Relaxed crystal structures

SbNS2Cl6 (Immm), relaxed in rev-vdW-DF2:
{"group": "Immm", "cell": {"a": 7.019, "b": 7.897, "c": 9.206}, "sites": [["Sb", "2a", 0, 0, 0], ["N", "2c", 0.5, 0.5, 0], ["S", "4h", 0, 0.1904, 0.5], ["Cl", "4g", 0, 0.304, 0], ["Cl", "8m", 0.2472, 0, 0.1837]]}

NCl5 (R3m), relaxed in rev-vdW-DF2:
{"group": "R3m", "cell": {"a": 7.654, "c": 8.549}, "sites": [["N", "3a", 0, 0, 0], ["Cl", "3a", 0, 0, 0.2471], ["Cl", "3a", 0, 0, 0.5105], ["Cl", "9b", -0.1271, 0.1271, -0.0673]]}

NSCl3 (P21/m), relaxed in rev-vdW-DF2:
{"group": "P2_1/m", "cell": {"a": 4.989, "b": 6.246, "c": 8.02, "beta": 99.15}, "sites": [["N", "2e", 0.6452, 0.25, 0.9393], ["S", "2e", 0.5637, 0.25, 0.7563], ["Cl", "2e", 0.0773, 0.25, 0.146], ["Cl", "2e", 0.4313, 0.25, 0.3198], ["Cl", "2e", 0.9033, 0.25, 0.6002]]}

SCl8 (Cm), relaxed in rev-vdW-DF2:
{"group": "Cm", "cell": {"a": 7.994, "b": 11.385, "c": 6.706, "beta": 121.06}, "sites": [["S", "2a", 0, 0, 0], ["Cl", "2a", 0.7438, 0, 0.0038], ["Cl", "4b", 0.9444, 0.1405, 0.786], ["Cl", "2a", 0.3744, 0, 1.0271], ["Cl", "4b", 0.5288, 0.1843, 0.2515], ["Cl", "4b", 0.6626, 0.3459, 0.4289]]}

SCl8 (P1), relaxed in rev-vdW-DF2:
{"group": "P1", "cell": {"a": 8.146, "b": 6.921, "c": 6.986, "alpha": 108.75, "beta": 117.85, "gamma": 46.37}, "sites": [["S", "1a", 0, 0, 0], ["Cl", "1a", 0.713, 0.0902, 1.0279], ["Cl", "1a", 0.8222, 0.2719, 0.7735], ["Cl", "1a", 0.1067, 0.6625, 0.8182], ["Cl", "1a", 0.4545, 0.8515, 0.0563], ["Cl", "1a", 0.8405, 0.5041, 0.3249], ["Cl", "1a", 0.1848, 0.1966, 0.5584], ["Cl", "1a", 0.3683, 0.2838, 0.2451], ["Cl", "1a", 0.2974, 0.6473, 0.3847]]}

SCl8 (P1), relaxed in HSE06+D3:
{"group": "P1", "cell": {"a": 7.607, "b": 6.608, "c": 7.867, "alpha": 107.47, "beta": 122.61, "gamma": 52.26}, "sites": [["S", "1a", 0, 0, 0], ["Cl", "1a", 0.7284, 0.0196, 0.0096], ["Cl", "1a", 0.7863, 0.2968, 0.8117], ["Cl", "1a", 0.0818, 0.6995, 0.8278], ["Cl", "1a", 0.414, 0.938, 0.0431], ["Cl", "1a", 0.8011, 0.5535, 0.3188], ["Cl", "1a", 0.0992, 0.27, 0.5399], ["Cl", "1a", 0.3683, 0.3416, 0.2766], ["Cl", "1a", 0.3182, 0.6652, 0.432]]}

SCl4 (P3m1), relaxed in rev-vdW-DF2:
{"group": "P3m1", "cell": {"a": 7.416, "c": 4.043}, "sites": [["S", "1a", 0, 0, 0], ["Cl", "1b", "1/3", "2/3", 0.4838], ["Cl", "3d", 0.147, 0.853, 0.7779]]}

SCl6 (R3m), relaxed in rev-vdW-DF2:
{"group": "R3m", "cell": {"a": 7.493, "c": 14.673}, "sites": [["S", "3a", 0, 0, 0], ["Cl", "3a", 0, 0, 0.2059], ["Cl", "3a", 0, 0, 0.3496], ["Cl", "3a", 0, 0, 0.5281], ["Cl", "9b", -0.1434, 0.1434, -0.0601]]}
